Relaxed structures from a DFT study of P on Te's site in free-standing monolayer 2H-MoTe2

They can include metastable forms and reference structures, such as a clean host or a free molecule. Learned potentials proposed many of the starting structures, and made any amorphous part.

A slab (Mo36PTe71, net moment 1 μB), relaxed in HSE06:
108
Lattice="21.0747 0 0 -10.5374 18.2512 0 0 0 20" pbc="T T F"
Te 0 2.028 8.136
Te 3.53 2.019 8.235
Te 17.545 2.019 8.235
Te -1.757 5.089 8.235
Te 1.757 5.089 8.235
Te -8.765 17.227 8.235
Te 8.765 17.227 8.235
Te 7.03 2.027 8.278
Te 10.537 2.029 8.286
Te 14.044 2.027 8.278
Te 5.269 5.07 8.273
Te 8.782 5.071 8.287
Te 12.293 5.071 8.287
Te 15.806 5.07 8.273
Te -3.514 8.117 8.278
Te 0 8.126 8.265
Te 3.514 8.117 8.278
Te 7.026 8.112 8.287
Te 10.537 8.112 8.289
Te 14.049 8.112 8.287
Te -5.27 11.153 8.286
Te -1.757 11.158 8.283
Te 1.757 11.158 8.283
Te 5.27 11.153 8.286
Te 8.781 11.153 8.287
Te 12.293 11.153 8.287
Te -7.021 14.191 8.278
Te -3.509 14.193 8.283
Te 0 14.196 8.284
Te 3.509 14.193 8.283
Te 7.021 14.191 8.278
Te 10.537 14.195 8.273
Te -5.256 17.23 8.264
Te -1.752 17.236 8.283
Te 1.752 17.236 8.283
Te 5.256 17.23 8.264
Mo 0 0.033 9.99
Mo 3.512 0 10.033
Mo 17.563 0 10.033
Mo -1.727 3.025 9.99
Mo 1.728 3.025 9.99
Mo 0 6.083 10.033
Mo 7.023 -0.001 10.063
Mo 10.537 0.001 10.072
Mo 14.052 -0.001 10.063
Mo 5.258 3.037 10.051
Mo 8.779 3.042 10.072
Mo 12.296 3.041 10.072
Mo 15.817 3.037 10.051
Mo -3.503 6.077 10.051
Mo 3.503 6.077 10.051
Mo 7.02 6.081 10.07
Mo 10.537 6.084 10.076
Mo 14.055 6.081 10.07
Mo -5.267 9.124 10.072
Mo -1.754 9.124 10.063
Mo 1.754 9.124 10.063
Mo 5.267 9.124 10.072
Mo 8.781 9.126 10.076
Mo 12.293 9.126 10.076
Mo -7.025 12.17 10.072
Mo -3.513 12.167 10.072
Mo 0 12.169 10.071
Mo 3.513 12.167 10.072
Mo 7.025 12.17 10.072
Mo 10.537 12.174 10.07
Mo -8.782 15.221 10.051
Mo -5.269 15.212 10.063
Mo -1.755 15.209 10.071
Mo 1.756 15.209 10.071
Mo 5.269 15.212 10.063
Mo 8.782 15.221 10.051
P 0 2.028 11.264
Te 3.465 2.026 11.814
Te 7.009 2.028 11.849
Te 14.066 2.028 11.849
Te 17.61 2.026 11.814
Te -1.73 5.03 11.814
Te 1.73 5.03 11.814
Te 5.252 5.06 11.845
Te 15.823 5.06 11.845
Te -3.504 8.098 11.849
Te 0 8.095 11.842
Te 3.504 8.098 11.849
Te -7.033 14.21 11.849
Te 7.033 14.21 11.849
Te 10.537 14.215 11.845
Te -5.283 17.246 11.842
Te 5.283 17.246 11.842
Te -8.803 17.28 11.814
Te 8.803 17.28 11.814
Te 10.537 2.029 11.859
Te 8.776 5.068 11.86
Te 12.299 5.068 11.86
Te 7.021 8.108 11.86
Te 10.537 8.112 11.864
Te 14.054 8.108 11.86
Te -1.756 11.149 11.856
Te 1.756 11.149 11.856
Te -5.269 11.153 11.859
Te 5.269 11.153 11.859
Te 8.782 11.159 11.86
Te 12.292 11.159 11.86
Te -3.516 14.199 11.856
Te 0 14.196 11.859
Te 3.516 14.199 11.856
Te -1.761 17.239 11.856
Te 1.761 17.239 11.856

A slab (Mo36PTe71, net moment 1 μB), relaxed in HSE06:
108
Lattice="21.0747 0 0 -10.5374 18.2512 0 0 0 20" pbc="T T F"
Te 0 2.028 8.14
Te 3.529 2.02 8.235
Te 17.546 2.02 8.235
Te -1.757 5.089 8.234
Te 1.758 5.089 8.234
Te -8.766 17.226 8.234
Te 8.765 17.227 8.234
Te 7.03 2.027 8.277
Te 10.537 2.029 8.286
Te 14.045 2.027 8.277
Te 5.269 5.07 8.273
Te 8.782 5.07 8.286
Te 12.294 5.07 8.285
Te 15.807 5.07 8.273
Te -3.514 8.118 8.277
Te 0 8.127 8.264
Te 3.514 8.117 8.277
Te 7.025 8.111 8.285
Te 10.538 8.111 8.289
Te 14.05 8.112 8.285
Te -5.269 11.153 8.286
Te -1.757 11.159 8.282
Te 1.757 11.158 8.282
Te 5.269 11.153 8.286
Te 8.781 11.152 8.285
Te 12.293 11.153 8.285
Te -7.022 14.191 8.277
Te -3.51 14.194 8.282
Te -0.001 14.196 8.285
Te 3.509 14.193 8.282
Te 7.021 14.191 8.277
Te 10.537 14.195 8.272
Te -5.257 17.23 8.265
Te -1.753 17.237 8.282
Te 1.752 17.236 8.282
Te 5.256 17.23 8.265
Mo 0 0.032 9.991
Mo 3.51 0.001 10.033
Mo 17.563 0.001 10.033
Mo -1.727 3.026 9.991
Mo 1.728 3.026 9.991
Mo 0.001 6.084 10.033
Mo 7.023 -0.001 10.063
Mo 10.537 0 10.072
Mo 14.051 -0.001 10.063
Mo 5.258 3.036 10.051
Mo 8.778 3.041 10.071
Mo 12.297 3.042 10.071
Mo 15.817 3.036 10.051
Mo -3.501 6.078 10.051
Mo 3.502 6.078 10.051
Mo 7.021 6.081 10.069
Mo 10.538 6.082 10.074
Mo 14.055 6.081 10.068
Mo -5.267 9.123 10.071
Mo -1.754 9.126 10.063
Mo 1.755 9.126 10.063
Mo 5.267 9.123 10.071
Mo 8.78 9.126 10.074
Mo 12.295 9.126 10.074
Mo -7.027 12.17 10.071
Mo -3.513 12.168 10.072
Mo 0 12.168 10.071
Mo 3.512 12.168 10.072
Mo 7.026 12.17 10.071
Mo 10.537 12.172 10.068
Mo -8.782 15.221 10.051
Mo -5.27 15.211 10.063
Mo -1.758 15.21 10.071
Mo 1.756 15.21 10.071
Mo 5.268 15.211 10.063
Mo 8.781 15.221 10.051
P 0 2.027 11.263
Te 3.465 2.026 11.815
Te 7.009 2.028 11.849
Te 14.066 2.028 11.849
Te 17.61 2.026 11.814
Te -1.73 5.031 11.814
Te 1.731 5.031 11.814
Te 5.252 5.061 11.844
Te 15.823 5.061 11.844
Te -3.504 8.099 11.849
Te 0 8.096 11.842
Te 3.504 8.099 11.849
Te -7.033 14.209 11.849
Te 7.032 14.209 11.849
Te 10.537 14.214 11.844
Te -5.284 17.246 11.842
Te 5.283 17.246 11.842
Te -8.803 17.278 11.814
Te 8.802 17.279 11.814
Te 10.538 2.029 11.858
Te 8.776 5.068 11.858
Te 12.3 5.068 11.859
Te 7.021 8.108 11.859
Te 10.538 8.111 11.86
Te 14.054 8.108 11.859
Te -1.756 11.149 11.856
Te 1.756 11.149 11.856
Te -5.27 11.153 11.858
Te 5.269 11.153 11.857
Te 8.782 11.158 11.858
Te 12.292 11.158 11.858
Te -3.517 14.199 11.856
Te -0.001 14.196 11.858
Te 3.516 14.199 11.856
Te -1.761 17.24 11.856
Te 1.761 17.24 11.856

A slab (Mo36PTe71, charge -1), relaxed in HSE06:
108
Lattice="21.0747 0 0 -10.5374 18.2512 0 0 0 20" pbc="T T F"
Te 0 2.028 8.106
Te 3.514 2.022 8.263
Te 7.025 2.025 8.308
Te 10.537 2.027 8.32
Te 14.049 2.025 8.308
Te 17.561 2.022 8.263
Te -1.752 5.074 8.263
Te 1.751 5.074 8.263
Te 5.27 5.07 8.294
Te 8.781 5.068 8.321
Te 12.293 5.068 8.321
Te 15.805 5.07 8.294
Te -3.51 8.114 8.308
Te 0 8.125 8.288
Te 3.51 8.114 8.308
Te 7.024 8.113 8.321
Te 10.537 8.112 8.325
Te 14.051 8.113 8.321
Te -5.268 11.154 8.32
Te -1.756 11.158 8.316
Te 1.756 11.158 8.316
Te 5.268 11.154 8.32
Te 8.78 11.154 8.32
Te 12.295 11.154 8.321
Te -7.022 14.197 8.308
Te -3.509 14.193 8.316
Te 0 14.195 8.319
Te 3.509 14.193 8.316
Te 7.022 14.197 8.308
Te 10.537 14.194 8.294
Te -8.775 17.239 8.263
Te -5.257 17.23 8.288
Te -1.753 17.235 8.316
Te 1.753 17.235 8.316
Te 5.257 17.231 8.288
Te 8.775 17.239 8.263
Mo 0 0.101 9.998
Mo -1.669 2.991 9.998
Mo 1.668 2.991 9.998
Mo 10.537 -0.001 10.104
Mo 17.559 -0.002 10.052
Mo 5.254 3.045 10.073
Mo 8.776 3.038 10.103
Mo 12.299 3.038 10.103
Mo 15.821 3.045 10.074
Mo 0 6.087 10.052
Mo 3.507 6.069 10.073
Mo 7.017 6.079 10.099
Mo 10.537 6.082 10.109
Mo 14.058 6.079 10.099
Mo 17.567 6.069 10.073
Mo -5.263 9.123 10.103
Mo -1.75 9.123 10.092
Mo 1.75 9.123 10.092
Mo 5.263 9.123 10.103
Mo 8.779 9.127 10.109
Mo 12.295 9.127 10.109
Mo -7.024 12.174 10.103
Mo -3.511 12.168 10.104
Mo 0 12.168 10.104
Mo 3.512 12.168 10.104
Mo 7.024 12.174 10.103
Mo 10.537 12.177 10.099
Mo -5.268 15.217 10.092
Mo -1.756 15.209 10.104
Mo 1.756 15.209 10.104
Mo 5.268 15.216 10.092
Mo 8.792 15.221 10.073
Mo 12.283 15.221 10.073
Mo -7.022 18.249 10.052
Mo -3.518 18.247 10.092
Mo 3.518 18.247 10.092
P 0 2.028 11.481
Te 3.429 2.034 11.823
Te 17.646 2.034 11.823
Te -1.72 4.994 11.823
Te 1.72 4.994 11.823
Te -8.829 17.306 11.823
Te 8.829 17.306 11.823
Te 6.994 2.028 11.873
Te 10.537 2.028 11.889
Te 14.08 2.028 11.874
Te 5.243 5.055 11.871
Te 8.772 5.066 11.888
Te 12.303 5.066 11.888
Te 15.831 5.055 11.871
Te -3.497 8.085 11.874
Te 0 8.082 11.869
Te 3.497 8.085 11.873
Te 7.017 8.106 11.888
Te 10.537 8.112 11.894
Te 14.058 8.106 11.889
Te -1.755 11.144 11.886
Te 1.755 11.144 11.886
Te -5.269 11.154 11.889
Te 5.269 11.153 11.889
Te 8.782 11.164 11.888
Te 12.292 11.164 11.888
Te -7.04 14.222 11.873
Te -3.52 14.201 11.886
Te 0 14.195 11.891
Te 3.52 14.201 11.886
Te 7.04 14.222 11.873
Te 10.538 14.225 11.871
Te -1.764 17.241 11.886
Te 1.765 17.241 11.886
Te -5.294 17.252 11.869
Te 5.294 17.252 11.869

A slab (Mo36PTe71, charge +1), relaxed in rev-vdW-DF2:
108
Lattice="21.2289 0 0 -10.6145 18.3848 0 0 0 20" pbc="T T F"
Te 3.588 2.039 8.141
Te 17.641 2.039 8.141
Te -1.791 5.151 8.141
Te 1.791 5.151 8.141
Te -8.817 17.321 8.141
Te 8.817 17.322 8.141
Te 0 2.042 8.18
Te 7.098 2.045 8.208
Te 10.614 2.046 8.239
Te 14.131 2.044 8.208
Te 5.314 5.11 8.239
Te 8.851 5.111 8.223
Te 12.379 5.111 8.223
Te 15.915 5.11 8.239
Te -3.551 8.189 8.207
Te 0 8.176 8.232
Te 3.551 8.189 8.208
Te 7.082 8.173 8.223
Te 10.614 8.171 8.243
Te 14.147 8.173 8.223
Te -5.31 11.234 8.239
Te -1.77 11.239 8.218
Te 1.771 11.239 8.218
Te 5.31 11.234 8.239
Te 8.846 11.229 8.224
Te 12.383 11.229 8.224
Te -7.067 14.28 8.208
Te -3.535 14.296 8.218
Te 0 14.299 8.235
Te 3.535 14.296 8.218
Te 7.067 14.28 8.208
Te 10.614 14.292 8.24
Te -5.303 17.361 8.233
Te -1.765 17.363 8.218
Te 1.765 17.363 8.218
Te 5.303 17.36 8.233
Mo 3.486 0.03 9.993
Mo 7.091 0.017 10.028
Mo 14.138 0.017 10.028
Mo 17.743 0.03 9.994
Mo 5.307 3.026 10.016
Mo 15.921 3.025 10.016
Mo 1.878 3.126 9.952
Mo 8.835 3.074 10.039
Mo 12.394 3.073 10.039
Mo 19.351 3.127 9.952
Mo -3.505 6.148 10.015
Mo 0 6.068 9.993
Mo 3.505 6.148 10.016
Mo 7.091 6.137 10.038
Mo 10.615 6.119 10.044
Mo 14.138 6.137 10.037
Mo -1.791 9.196 10.028
Mo 1.791 9.196 10.028
Mo 5.31 9.179 10.039
Mo 8.837 9.197 10.044
Mo 12.392 9.197 10.044
Mo 15.919 9.179 10.039
Mo 0 12.243 10.035
Mo 10.614 12.239 10.038
Mo -3.53 12.261 10.037
Mo 3.53 12.261 10.038
Mo 7.089 12.261 10.04
Mo 14.14 12.261 10.039
Mo -8.812 15.339 10.016
Mo -5.315 15.299 10.029
Mo -1.781 15.327 10.036
Mo 1.78 15.327 10.036
Mo 5.315 15.299 10.029
Mo 8.812 15.339 10.016
Mo 10.614 18.259 9.952
Mo 0 18.375 10.038
P 0 2.042 10.867
Te 3.519 2.04 11.828
Te 10.614 2.044 11.84
Te 17.71 2.04 11.827
Te -1.758 5.091 11.827
Te 1.758 5.091 11.827
Te 5.295 5.1 11.81
Te 15.934 5.1 11.81
Te 0 8.143 11.801
Te 10.615 8.171 11.847
Te -5.308 11.235 11.84
Te -1.768 11.229 11.85
Te 5.308 11.234 11.84
Te 0 14.299 11.836
Te 10.614 14.313 11.811
Te -8.853 17.381 11.828
Te -5.331 17.377 11.801
Te 5.331 17.377 11.802
Te 8.853 17.381 11.828
Te 7.074 2.043 11.852
Te 14.155 2.043 11.852
Te 8.844 5.108 11.859
Te 12.385 5.108 11.859
Te -3.537 8.168 11.851
Te 3.537 8.168 11.851
Te 7.076 8.169 11.859
Te 14.153 8.169 11.859
Te 1.768 11.229 11.85
Te 8.847 11.236 11.859
Te 12.382 11.236 11.859
Te -7.078 14.301 11.852
Te -3.542 14.302 11.85
Te 3.542 14.302 11.851
Te 7.078 14.301 11.852
Te -1.774 17.365 11.85
Te 1.774 17.365 11.85

A slab (Mo81PTe161, charge +1), relaxed in r2SCAN+rVV10:
243
Lattice="31.8562 0 0 -15.9281 27.5883 0 0 0 20" pbc="T T F"
Te 3.598 2.04 8.133
Te 28.258 2.04 8.133
Te -1.796 5.162 8.134
Te 1.796 5.162 8.134
Te -14.126 26.518 8.133
Te 14.126 26.518 8.133
Te 0 2.044 8.16
Te 7.113 2.045 8.215
Te 24.743 2.045 8.216
Te 5.324 5.118 8.234
Te 8.866 5.116 8.241
Te 22.99 5.116 8.242
Te 26.532 5.118 8.235
Te -3.557 8.203 8.216
Te 0 8.189 8.231
Te 3.557 8.203 8.216
Te 7.094 8.186 8.242
Te 24.763 8.185 8.242
Te -1.773 11.255 8.242
Te 1.773 11.255 8.242
Te 14.156 20.418 8.241
Te 17.7 20.418 8.241
Te -12.372 23.472 8.215
Te -8.837 23.49 8.241
Te 8.837 23.491 8.242
Te 12.372 23.472 8.216
Te 15.928 23.484 8.233
Te -10.606 26.559 8.229
Te -7.064 26.562 8.241
Te 7.064 26.562 8.242
Te 10.606 26.559 8.23
Te 10.633 2.045 8.258
Te 14.163 2.044 8.268
Te 17.693 2.044 8.269
Te 21.223 2.045 8.259
Te 12.397 5.112 8.263
Te 15.928 5.111 8.273
Te 19.459 5.112 8.264
Te 10.628 8.18 8.265
Te 14.162 8.177 8.271
Te 17.695 8.177 8.271
Te 21.229 8.179 8.265
Te 8.856 11.246 8.263
Te 12.392 11.241 8.271
Te 15.928 11.24 8.275
Te 19.464 11.241 8.271
Te 23 11.245 8.264
Te -5.317 11.251 8.259
Te 5.317 11.251 8.259
Te -7.082 14.309 8.269
Te -3.542 14.312 8.266
Te 0 14.313 8.269
Te 3.542 14.312 8.266
Te 7.082 14.309 8.269
Te 10.62 14.304 8.273
Te 14.159 14.301 8.27
Te 17.697 14.301 8.27
Te 21.236 14.304 8.273
Te -8.847 17.366 8.268
Te -5.308 17.371 8.276
Te -1.769 17.373 8.276
Te 1.77 17.373 8.276
Te 5.308 17.371 8.276
Te 8.847 17.366 8.269
Te 12.387 17.361 8.263
Te 15.928 17.36 8.264
Te 19.469 17.361 8.263
Te -10.612 20.423 8.258
Te -7.074 20.43 8.265
Te -3.537 20.434 8.276
Te 0 20.436 8.282
Te 3.537 20.434 8.276
Te 7.074 20.43 8.266
Te 10.612 20.423 8.259
Te -5.303 23.497 8.267
Te -1.767 23.499 8.276
Te 1.767 23.499 8.276
Te 5.303 23.497 8.268
Te -3.532 26.565 8.265
Te 0 26.565 8.276
Te 3.532 26.565 8.266
Mo 1.875 3.126 9.918
Mo 29.981 3.126 9.919
Mo 15.928 27.467 9.918
Mo 3.492 0.027 9.967
Mo 7.089 0.015 10.019
Mo 24.767 0.015 10.02
Mo 28.364 0.027 9.968
Mo 5.312 3.033 9.995
Mo 26.544 3.033 9.996
Mo 8.846 3.072 10.037
Mo 23.011 3.072 10.038
Mo -3.513 6.149 9.996
Mo 0 6.076 9.968
Mo 3.513 6.149 9.996
Mo 7.092 6.138 10.029
Mo 24.764 6.138 10.03
Mo -1.788 9.197 10.021
Mo 1.788 9.197 10.02
Mo 5.313 9.19 10.037
Mo 26.543 9.19 10.038
Mo 0 12.252 10.047
Mo 15.928 21.443 10.029
Mo 12.396 21.457 10.037
Mo 19.46 21.457 10.036
Mo -14.129 24.537 9.995
Mo -10.627 24.507 10.019
Mo -7.087 24.527 10.046
Mo 7.087 24.527 10.047
Mo 10.627 24.507 10.02
Mo 14.129 24.537 9.995
Mo 10.616 -0.002 10.05
Mo 14.156 0.003 10.066
Mo 17.7 0.003 10.066
Mo 21.24 -0.002 10.051
Mo 12.392 3.07 10.059
Mo 15.928 3.066 10.066
Mo 19.464 3.07 10.059
Mo 10.62 6.129 10.053
Mo 14.157 6.133 10.065
Mo 17.699 6.133 10.066
Mo 21.236 6.129 10.054
Mo 8.848 9.198 10.053
Mo 12.392 9.198 10.065
Mo 15.928 9.196 10.069
Mo 19.464 9.198 10.065
Mo 23.008 9.198 10.054
Mo -3.537 12.26 10.052
Mo 3.537 12.26 10.052
Mo 7.085 12.262 10.059
Mo 10.621 12.259 10.065
Mo 14.158 12.262 10.068
Mo 17.698 12.262 10.068
Mo 21.235 12.259 10.065
Mo 24.771 12.262 10.06
Mo -8.849 15.327 10.066
Mo -5.311 15.323 10.066
Mo -1.773 15.325 10.066
Mo 1.773 15.325 10.066
Mo 5.311 15.323 10.067
Mo 8.849 15.327 10.066
Mo 12.391 15.326 10.065
Mo 15.928 15.323 10.064
Mo 19.465 15.326 10.065
Mo -7.083 18.392 10.066
Mo -3.539 18.392 10.072
Mo 0 18.39 10.074
Mo 3.54 18.392 10.072
Mo 7.083 18.392 10.066
Mo 10.621 18.387 10.059
Mo 14.156 18.392 10.053
Mo 17.7 18.392 10.052
Mo 21.235 18.387 10.059
Mo -8.849 21.461 10.05
Mo -5.312 21.456 10.065
Mo -1.772 21.459 10.074
Mo 1.772 21.459 10.074
Mo 5.312 21.456 10.065
Mo 8.849 21.461 10.051
Mo -3.54 24.526 10.065
Mo 0 24.523 10.072
Mo 3.54 24.526 10.065
P 0 2.044 10.805
Te 3.517 2.043 11.78
Te 7.071 2.046 11.821
Te 10.61 2.047 11.84
Te 21.246 2.047 11.841
Te 24.785 2.046 11.822
Te 28.34 2.043 11.781
Te -1.757 5.089 11.781
Te 1.758 5.089 11.781
Te 5.294 5.1 11.781
Te 8.842 5.109 11.838
Te 23.014 5.109 11.839
Te 26.562 5.1 11.781
Te 0 8.138 11.775
Te -3.538 8.166 11.822
Te 3.538 8.166 11.822
Te 7.076 8.168 11.839
Te 10.616 8.173 11.85
Te 24.78 8.168 11.839
Te -5.309 11.231 11.841
Te -1.768 11.223 11.838
Te 1.768 11.223 11.837
Te 5.309 11.23 11.841
Te 15.928 17.374 11.849
Te -10.626 20.441 11.84
Te 10.626 20.441 11.84
Te 14.162 20.441 11.838
Te 17.694 20.441 11.838
Te -12.395 23.507 11.821
Te -8.862 23.511 11.836
Te 8.863 23.511 11.837
Te 12.395 23.507 11.821
Te 15.928 23.519 11.78
Te -14.169 26.587 11.78
Te -10.65 26.585 11.774
Te -7.095 26.573 11.836
Te 7.094 26.573 11.837
Te 10.651 26.585 11.775
Te 14.169 26.587 11.78
Te 14.156 2.047 11.86
Te 17.7 2.047 11.86
Te 12.385 5.111 11.856
Te 15.928 5.111 11.86
Te 19.471 5.111 11.856
Te 14.157 8.175 11.863
Te 17.698 8.175 11.863
Te 21.24 8.173 11.851
Te 8.849 11.236 11.856
Te 12.389 11.239 11.863
Te 15.928 11.24 11.863
Te 19.467 11.239 11.863
Te 23.007 11.236 11.856
Te -7.081 14.301 11.86
Te -3.54 14.296 11.857
Te 0 14.292 11.851
Te 3.54 14.296 11.857
Te 7.081 14.301 11.86
Te 10.621 14.304 11.86
Te 14.159 14.306 11.862
Te 17.697 14.306 11.862
Te 21.236 14.304 11.86
Te -8.853 17.371 11.86
Te -5.313 17.368 11.861
Te -1.771 17.366 11.866
Te 1.771 17.366 11.866
Te 5.313 17.368 11.862
Te 8.853 17.371 11.86
Te 12.392 17.372 11.856
Te 19.464 17.372 11.855
Te -7.087 20.44 11.856
Te -3.545 20.437 11.865
Te 0 20.436 11.867
Te 3.545 20.437 11.866
Te 7.087 20.44 11.857
Te -5.321 23.507 11.85
Te -1.774 23.505 11.865
Te 1.773 23.505 11.866
Te 5.32 23.507 11.851
Te -3.547 26.571 11.856
Te 0 26.571 11.861
Te 3.547 26.571 11.857

A slab (Mo36PTe71, net moment 1 μB), relaxed in rev-vdW-DF2:
108
Lattice="21.2289 0 0 -10.6145 18.3848 0 0 0 20" pbc="T T F"
Te 0 2.043 8.111
Te 3.552 2.036 8.218
Te 17.676 2.036 8.218
Te -1.771 5.122 8.219
Te 1.77 5.123 8.219
Te 0 8.183 8.247
Te -8.832 17.354 8.219
Te -5.296 17.357 8.247
Te 5.296 17.357 8.247
Te 8.832 17.354 8.219
Te 7.081 2.042 8.259
Te 10.614 2.044 8.268
Te 14.147 2.042 8.259
Te 5.308 5.107 8.255
Te 8.846 5.108 8.267
Te 12.383 5.108 8.268
Te 15.921 5.107 8.255
Te -3.54 8.175 8.259
Te 3.54 8.176 8.258
Te 7.077 8.171 8.268
Te 10.614 8.171 8.271
Te 14.152 8.171 8.268
Te -5.308 11.235 8.268
Te -1.77 11.238 8.263
Te 1.77 11.238 8.263
Te 5.308 11.235 8.268
Te 8.846 11.235 8.268
Te 12.383 11.235 8.268
Te -7.072 14.296 8.258
Te -3.536 14.297 8.263
Te 0 14.299 8.265
Te 3.536 14.297 8.263
Te 7.072 14.296 8.258
Te 10.615 14.299 8.255
Te -1.765 17.362 8.263
Te 1.766 17.362 8.263
Mo 0 0.039 9.998
Mo 3.536 0.002 10.038
Mo 17.692 0.002 10.039
Mo -1.736 3.044 9.998
Mo 1.736 3.045 9.997
Mo 0 6.125 10.038
Mo 7.075 0 10.067
Mo 10.614 0 10.075
Mo 14.154 0 10.067
Mo 5.297 3.059 10.056
Mo 8.842 3.064 10.076
Mo 12.387 3.064 10.076
Mo 15.931 3.059 10.056
Mo -3.529 6.123 10.056
Mo 3.529 6.123 10.056
Mo 7.072 6.126 10.074
Mo 10.614 6.127 10.08
Mo 14.157 6.126 10.074
Mo -5.305 9.189 10.076
Mo -1.768 9.19 10.067
Mo 1.768 9.19 10.067
Mo 5.305 9.189 10.076
Mo 8.845 9.193 10.08
Mo 12.385 9.193 10.08
Mo -7.078 12.26 10.076
Mo -3.538 12.256 10.076
Mo 0 12.256 10.074
Mo 3.538 12.256 10.076
Mo 7.078 12.26 10.076
Mo 10.614 12.262 10.074
Mo -8.844 15.331 10.056
Mo -5.308 15.323 10.067
Mo -1.769 15.321 10.074
Mo 1.769 15.321 10.074
Mo 5.308 15.323 10.067
Mo 8.845 15.331 10.056
P 0 2.043 11.296
Te 3.49 2.041 11.842
Te 17.738 2.041 11.842
Te -1.744 5.066 11.842
Te 1.744 5.066 11.841
Te -8.867 17.405 11.841
Te 8.867 17.405 11.841
Te 7.061 2.042 11.877
Te 10.614 2.043 11.885
Te 14.168 2.042 11.877
Te 5.291 5.098 11.872
Te 8.84 5.105 11.887
Te 12.388 5.105 11.887
Te 15.937 5.097 11.872
Te -3.53 8.157 11.877
Te 0 8.153 11.869
Te 3.53 8.158 11.877
Te 7.072 8.168 11.886
Te 10.614 8.171 11.889
Te 14.157 8.167 11.887
Te -5.307 11.235 11.885
Te -1.768 11.229 11.883
Te 1.768 11.23 11.882
Te 5.308 11.235 11.885
Te 8.847 11.241 11.887
Te 12.383 11.241 11.887
Te -7.083 14.313 11.878
Te -3.542 14.302 11.882
Te 0 14.299 11.884
Te 3.542 14.302 11.883
Te 7.083 14.313 11.878
Te 10.615 14.319 11.872
Te -5.322 17.373 11.869
Te -1.774 17.365 11.883
Te 1.774 17.365 11.883
Te 5.322 17.372 11.869
